Cubic KLuRuH6 from first principles

KLuRuH6 was built from NaLuRuH6 (F-43m; itself a constructed crystal) by replacing Na by K.

Method
Structure relaxed by r2SCAN in our DFT code. Also run on that structure: the hybrid HSE06 (our DFT code) and the hybrid HSEsol+SOC (our DFT code). Relaxed separately: PBEsol (our DFT code).

Computing times, on virtual CPUs of a shared AMD EPYC server
Method | k-points | One run
r2SCAN (our DFT code) | 6×6×6 | 22 s on 1 CPU
PBEsol (our DFT code) | 6×6×6 | 16 s on 1 CPU
r2SCAN+D3(BJ)-ATM (our DFT code) | 6×6×6 | 8.9 s on 1 CPU
HSE06 (our DFT code) | 4×4×4 | 33 s on 1 CPU
HSEsol+SOC (our DFT code) | 4×4×4 | 98 s on 2 CPUs
HSE06+BSE (VASP) | 7×7×7 | not given
One run is the wall time to compute the 9-atom cell from scratch, at fixed geometry with those k-points, plus any analysis of its bands, orbitals and charges, which differs between methods. The time of a method with +BSE in its name includes its semilocal bands and screening, but not the run whose gap it borrows.

HSEsol is HSE06's screened hybrid on PBEsol in place of PBE.

Structure
The crystal is cubic (F-43m). Its primitive cell in fractional coordinates:
a, b, c = 5.085, 5.085, 5.085 Å; α, β, γ = 60°, 60°, 60°
H 0.9874 0.5126 0.5126
H 0.9874 0.9874 0.5126
H 0.5126 0.9874 0.9874
H 0.5126 0.5126 0.9874
H 0.5126 0.9874 0.5126
H 0.9874 0.5126 0.9874
K 0 0 0
Ru 0.75 0.75 0.75
Lu 0.5 0.5 0.5

Stability
At 0 K, r2SCAN finds no imaginary vibration at the zone centre, though the machine-learned potential PET-OMAD-S finds it unstable against strain.

Properties
Band gap (eV): r2SCAN gives 2.74, HSE06 gives 3.76, PBEsol gives 2.30, HSEsol+SOC gives 3.57
Formation energy (eV/atom): r2SCAN gives −0.446, PBEsol gives −0.408
Volume per atom (Å³): r2SCAN gives 10.33, PBEsol gives 10.09
Mean static permittivity: r2SCAN gives 22.7, PBEsol gives 20.4
Bulk modulus (GPa): PBEsol gives 65
Harmonic-mean electron mass (m_e): r2SCAN gives 0.710, PBEsol gives 0.666
Mean electronic permittivity: r2SCAN gives 4.85, PBEsol gives 5.46
Shear modulus (GPa): PBEsol gives 32

In r2SCAN the gap is nearly direct; the valence edge is mainly Ru d. Local-orbital vdW-DF2 in the program SIESTA disagrees on the volume per atom, giving 11.10 Å³.